Relaxed structures: Pbcn CaB2O4(001) on I-42d CuInSe2(110)

2 cells of CaB2O4(001) on 2 of CuInSe2(110), with [010] along [1-10]; the film is strained by −0.1% and −4.3% in the plane and +1.6% along its normal. The learned potential PET-MAD placed the film on the substrate, for up to three pairs of terminations. DFT then relaxed up to 6 Å on each side of the interface, with the rest of the substrate held and the rest of the film rigid, and the same atoms of each slab alone.

The interface (48 B, 24 Ca, 22 Cu, 22 In, 96 O and 44 Se atoms), relaxed in r2SCAN+rVV10:
256
Lattice="4.7131 6.689 0 -9.4933 6.689 0 0 0 53.76" pbc="T T F"
Se -6.941 7.616 6.752
Se 0.162 7.616 6.752
Se -2.388 4.078 6.919
Se -4.778 10.767 6.919
In -9.012 6.515 7.624
In -1.908 6.515 7.624
Cu -6.826 9.763 7.64
Cu 0.277 9.763 7.64
Cu -6.184 6.815 8.861
Cu 0.919 6.815 8.861
Se -5.91 4.343 8.964
Se 1.193 4.343 8.964
In -1.187 3.265 9.066
In -3.577 9.954 9.066
Se -3.761 7.378 9.197
Se 3.342 7.378 9.197
Se -7.209 7.451 10.965
Se -0.106 7.451 10.965
In -4.744 3.377 11.088
In 2.359 3.377 11.088
Cu -2.399 6.683 11.072
Cu 4.705 6.683 11.072
Se -2.302 4.273 11.223
Se -4.692 10.962 11.223
Se -1.115 0.937 13.013
Se -3.506 7.626 13.013
Cu -1.195 3.345 13.137
In -5.942 6.689 13.137
In 1.161 6.689 13.137
Cu -3.585 10.034 13.137
Se 1.099 4.08 13.26
Se -1.291 10.769 13.26
Se -2.453 4.08 15.059
Se -4.843 10.769 15.059
In 0 0 15.182
Cu -4.747 3.344 15.182
Cu 2.357 3.344 15.182
In -2.39 6.689 15.182
Se -7.057 7.626 15.306
Se 0.046 7.626 15.306
Se -5.862 4.282 17.104
Se 1.241 4.282 17.104
In -1.195 3.345 17.228
Cu -5.942 6.689 17.228
Cu 1.161 6.689 17.228
In -3.585 10.034 17.228
Se -3.648 7.424 17.352
Se 3.455 7.424 17.352
Se -7.199 7.424 19.15
Se -0.096 7.424 19.15
Cu 0 0 19.274
In -4.747 3.344 19.274
In 2.357 3.344 19.274
Cu -2.39 6.689 19.274
Se -2.31 4.282 19.397
Se -4.701 10.971 19.397
Se -1.115 0.937 21.196
Se -3.506 7.626 21.196
Cu -1.195 3.345 21.319
In -5.942 6.689 21.319
In 1.161 6.689 21.319
Cu -3.585 10.034 21.319
Se 1.099 4.08 21.443
Se -1.291 10.769 21.443
Se -2.432 4.062 23.229
Se -4.876 10.789 23.215
Cu -4.742 3.345 23.42
Cu 2.33 3.38 23.399
In -2.404 6.677 23.36
In 4.67 6.699 23.405
Se 0.048 7.613 23.494
Se -7.11 7.664 23.481
Se -5.984 4.475 25.164
In -1.032 3.345 25.342
Se 1.345 4.366 25.372
Se -3.795 7.48 25.425
In -3.614 10.077 25.383
Cu 1.159 6.827 25.544
Cu -6.148 6.889 25.543
Se 3.511 7.438 25.651
In 0.261 9.575 26.449
Cu -2.153 6.447 26.709
Se -2.428 4.208 27.344
In -6.936 9.869 27.376
Cu -9.29 6.68 27.47
Se -0.174 7.334 27.473
Se -4.591 10.962 27.61
Se -7.013 7.355 27.7
O 1.917 3.795 29.346
O -0.389 0.413 29.586
B 1.176 4.867 29.693
B -1.148 1.486 29.793
O -0.187 4.975 29.766
O 2.195 8.289 29.902
O -0.486 2.687 30.026
B -1.08 3.945 30.058
O 1.859 5.993 30.099
B 1.293 7.274 30.184
O -2.282 4.299 30.449
O 0.104 7.626 30.608
Ca -7.885 8.26 30.582
Ca -5.484 11.702 30.607
Ca -4.206 3.254 30.945
Ca -1.897 6.599 30.898
O -4.183 7.679 30.923
O -3.775 9.954 30.931
B -4.714 8.95 31.11
O -1.75 11.039 31.183
B -7.055 5.579 31.436
B -4.803 6.548 31.449
O -6.181 6.646 31.429
O -5.951 9.327 31.422
B -2.467 9.85 31.366
O -8.331 5.873 31.642
O -4.067 5.555 31.902
O -1.853 8.815 31.897
O 0.887 2.148 32.704
O 3.238 5.484 32.754
O -1.068 5.985 32.936
B -0.354 2.481 33.029
O -3.413 2.64 32.964
B -0.3 4.926 33.124
B 1.998 5.825 33.068
O -1.271 1.455 33.168
O 1.074 4.803 33.167
B 2.067 8.267 33.157
O -0.919 3.705 33.322
O 1.448 7.052 33.384
Ca -6.702 9.777 33.726
Ca -9.079 6.432 33.791
Ca -0.795 8.151 33.85
Ca -3.141 4.818 33.874
O -4.507 8.715 34.221
O -6.902 5.385 34.386
B -6.273 6.603 34.618
B -3.962 7.488 34.588
B -3.912 9.923 34.578
O -4.904 6.485 34.682
O -2.545 9.818 34.701
B -1.616 10.836 34.654
O -5.063 3.807 34.811
O -2.705 7.144 34.801
O -7.042 7.671 34.765
O -4.703 10.969 34.764
O -0.402 0.311 35.928
O 1.955 3.656 35.928
O -2.336 4.197 35.926
O 0.02 7.541 35.926
B -1.085 3.837 36.149
B 1.271 7.181 36.149
B -1.153 1.375 36.153
B 1.204 4.719 36.153
O -0.515 2.591 36.304
O -0.16 4.851 36.3
O 1.841 5.936 36.304
O 2.197 8.195 36.3
Ca -4.245 3.208 36.912
Ca -1.889 6.553 36.912
Ca -7.814 8.223 36.918
Ca -5.458 11.567 36.918
O -6.087 6.521 37.527
O -4.084 7.605 37.527
O -3.73 9.865 37.527
O -1.728 10.949 37.527
B -7.012 5.506 37.681
B -4.723 6.39 37.676
B -4.655 8.851 37.681
B -2.367 9.735 37.676
O -3.968 5.332 37.902
O -8.263 5.865 37.905
O -1.611 8.676 37.902
O -5.907 9.21 37.905
O 0.868 2.111 39.03
O -3.425 2.65 39.027
O 3.225 5.455 39.03
O -1.068 5.995 39.027
B -0.384 2.467 39.251
B -0.32 4.929 39.252
B 1.972 5.812 39.251
B 2.036 8.273 39.252
O -1.314 1.456 39.406
O -0.957 3.711 39.398
O 1.043 4.801 39.406
O 1.399 7.056 39.398
Ca -3.148 4.774 40.016
Ca -9.075 6.444 40.018
Ca -0.791 8.118 40.016
Ca -6.718 9.789 40.018
O -6.883 5.388 40.632
O -4.878 6.475 40.631
O -4.526 8.732 40.632
O -2.522 9.82 40.631
B -6.243 6.603 40.781
B -3.951 7.488 40.782
B -3.886 9.948 40.781
B -1.594 10.833 40.782
O -5.055 3.785 41.001
O -2.698 7.13 41.001
O -6.997 7.663 41.004
O -4.641 11.008 41.004
O -0.402 0.311 42.131
O 1.955 3.656 42.131
O -2.336 4.197 42.129
O 0.02 7.541 42.129
B -1.148 1.389 42.292
B -1.074 3.843 42.291
B 1.209 4.733 42.292
B 1.283 7.188 42.291
O -0.495 2.599 42.38
O -0.154 4.863 42.414
O 1.861 5.943 42.38
O 2.202 8.207 42.414
Ca -4.223 3.179 43.116
Ca -1.866 6.523 43.116
Ca -7.855 8.235 43.116
Ca -5.498 11.579 43.116
O -6.09 6.519 43.715
O -4.083 7.607 43.705
O -3.733 9.863 43.715
O -1.726 10.952 43.705
B -7.015 5.505 43.862
B -4.725 6.395 43.861
B -4.658 8.85 43.862
B -2.369 9.739 43.861
O -3.968 5.333 44.093
O -8.27 5.86 44.094
O -1.612 8.678 44.093
O -5.913 9.204 44.094
O 0.746 2.224 45.158
O -3.303 2.577 45.17
O 3.103 5.568 45.158
O -0.946 5.921 45.17
B -0.427 2.507 45.692
B -0.284 4.909 45.697
B 1.93 5.851 45.692
B 2.073 8.253 45.697
O -1.292 1.47 46.024
O -0.968 3.744 46.021
O 1.065 4.815 46.024
O 1.388 7.088 46.021
Ca -3.26 4.758 46.178
Ca -0.904 8.102 46.178
Ca -6.705 9.689 46.173
Ca -4.348 13.034 46.173
O -4.964 6.388 46.923
O -2.608 9.732 46.923
O -5.098 3.651 46.985
O -6.959 5.29 46.961
B -6.341 6.53 46.985
O -2.742 6.995 46.985
B -4.004 7.385 46.987
O -7.133 7.588 46.975
O -4.603 8.634 46.961
B -3.984 9.875 46.985
B -1.647 10.73 46.987
O -4.777 10.932 46.975

The strained slab of Pbcn CaB2O4(001) alone (48 B, 24 Ca and 96 O atoms), relaxed in r2SCAN+rVV10:
168
Lattice="4.7131 6.689 0 -9.4933 6.689 0 0 0 30.72" pbc="T T F"
O -0.076 4.95 6.687
O 2.092 3.758 6.861
B -1.025 3.958 6.885
B 1.292 4.811 6.881
O -2.291 4.332 6.965
O -0.433 2.715 7.086
O -0.248 0.411 7.162
B -1.044 1.466 7.158
O 1.885 6.029 7.205
B 1.316 7.291 7.189
O 0.061 7.7 7.162
O 2.295 8.278 7.279
O -3.704 9.808 7.708
Ca -1.835 6.557 7.801
O -4.18 7.553 7.802
Ca -7.805 8.404 7.791
Ca -4.083 3.262 7.863
Ca -5.484 11.637 7.857
B -4.618 8.835 8.12
O -1.678 10.882 8.088
O -6.18 6.5 8.296
B -2.429 9.713 8.269
B -4.792 6.43 8.358
B -6.992 5.387 8.494
O -5.744 9.204 8.715
O -4.036 5.458 8.841
O -1.9 8.68 8.895
O -3.491 12.225 8.982
O -1.04 5.984 9.85
O 0.891 2.124 9.877
O -3.413 2.646 9.944
O 3.243 5.461 9.945
B -0.362 2.471 10.148
B -0.298 4.924 10.125
B 1.989 5.817 10.17
B 2.059 8.274 10.186
O -1.285 1.46 10.336
O -0.943 3.715 10.297
O 1.065 4.798 10.292
O 1.416 7.061 10.347
Ca -3.152 4.796 10.92
Ca -9.038 6.41 10.929
Ca -0.811 8.139 10.892
Ca -6.647 9.773 10.887
O -4.502 8.699 11.471
O -4.88 6.446 11.605
O -6.899 5.37 11.741
B -3.939 7.455 11.661
O -2.507 9.786 11.745
B -3.879 9.91 11.723
B -6.244 6.586 11.752
B -1.591 10.815 11.81
O -5.03 3.778 11.892
O -2.681 7.09 11.854
O -6.992 7.671 11.874
O -4.662 10.962 11.899
O -0.385 0.313 13.015
O 1.971 3.657 13.015
O -2.32 4.198 13.013
O 0.037 7.542 13.013
B -1.136 1.376 13.24
B -1.069 3.838 13.236
B 1.22 4.721 13.24
B 1.288 7.183 13.236
O -0.499 2.593 13.39
O -0.143 4.852 13.386
O 1.858 5.937 13.39
O 2.213 8.196 13.386
Ca -4.229 3.21 13.998
Ca -1.872 6.554 13.998
Ca -7.798 8.224 14.005
Ca -5.441 11.569 14.005
O -6.07 6.522 14.614
O -4.068 7.606 14.614
O -3.714 9.867 14.614
O -1.711 10.951 14.614
B -6.995 5.508 14.768
B -4.707 6.391 14.763
B -4.639 8.852 14.768
B -2.35 9.736 14.763
O -3.951 5.333 14.989
O -8.247 5.867 14.992
O -1.595 8.677 14.989
O -5.89 9.211 14.992
O 0.885 2.112 16.116
O -3.408 2.652 16.114
O 3.241 5.457 16.116
O -1.052 5.996 16.114
B -0.368 2.469 16.337
B -0.304 4.93 16.339
B 1.989 5.813 16.337
B 2.053 8.275 16.339
O -1.297 1.458 16.492
O -0.941 3.712 16.485
O 1.059 4.802 16.492
O 1.416 7.057 16.485
Ca -3.131 4.775 17.103
Ca -9.058 6.446 17.104
Ca -0.775 8.119 17.103
Ca -6.702 9.79 17.104
O -6.866 5.389 17.719
O -4.862 6.477 17.718
O -4.51 8.734 17.719
O -2.506 9.821 17.718
B -6.226 6.604 17.867
B -3.934 7.49 17.869
B -3.87 9.949 17.867
B -1.578 10.834 17.869
O -5.038 3.787 18.087
O -2.682 7.131 18.087
O -6.981 7.665 18.09
O -4.624 11.009 18.09
O -0.385 0.313 19.218
O 1.971 3.657 19.218
O -2.32 4.198 19.216
O 0.037 7.542 19.216
B -1.131 1.39 19.379
B -1.058 3.845 19.378
B 1.225 4.735 19.379
B 1.299 7.189 19.378
O -0.479 2.6 19.467
O -0.138 4.864 19.5
O 1.878 5.945 19.467
O 2.219 8.209 19.5
Ca -4.206 3.18 20.203
Ca -1.85 6.525 20.203
Ca -7.839 8.236 20.202
Ca -5.482 11.581 20.202
O -6.073 6.52 20.801
O -4.066 7.609 20.792
O -3.716 9.865 20.801
O -1.71 10.953 20.792
B -6.998 5.507 20.949
B -4.709 6.396 20.947
B -4.642 8.851 20.949
B -2.352 9.741 20.947
O -3.952 5.335 21.18
O -8.253 5.861 21.181
O -1.595 8.679 21.18
O -5.897 9.206 21.181
O 0.762 2.225 22.244
O 3.119 5.57 22.244
O -3.287 2.578 22.257
O -0.93 5.923 22.257
B -0.41 2.508 22.778
B -0.267 4.91 22.784
B 1.946 5.853 22.778
B 2.09 8.255 22.784
O -1.275 1.472 23.11
O -0.952 3.745 23.107
O 1.081 4.816 23.11
O 1.405 7.09 23.107
Ca -3.244 4.759 23.265
Ca -0.887 8.104 23.265
Ca -6.688 9.691 23.26
Ca -4.332 13.035 23.26
O -6.943 5.291 24.047
O -4.948 6.389 24.01
O -4.586 8.636 24.047
O -2.591 9.734 24.01
O -5.082 3.652 24.071
B -6.325 6.532 24.071
O -2.725 6.997 24.071
B -3.987 7.387 24.073
O -7.117 7.589 24.062
B -3.968 9.876 24.071
B -1.631 10.731 24.073
O -4.76 10.934 24.062
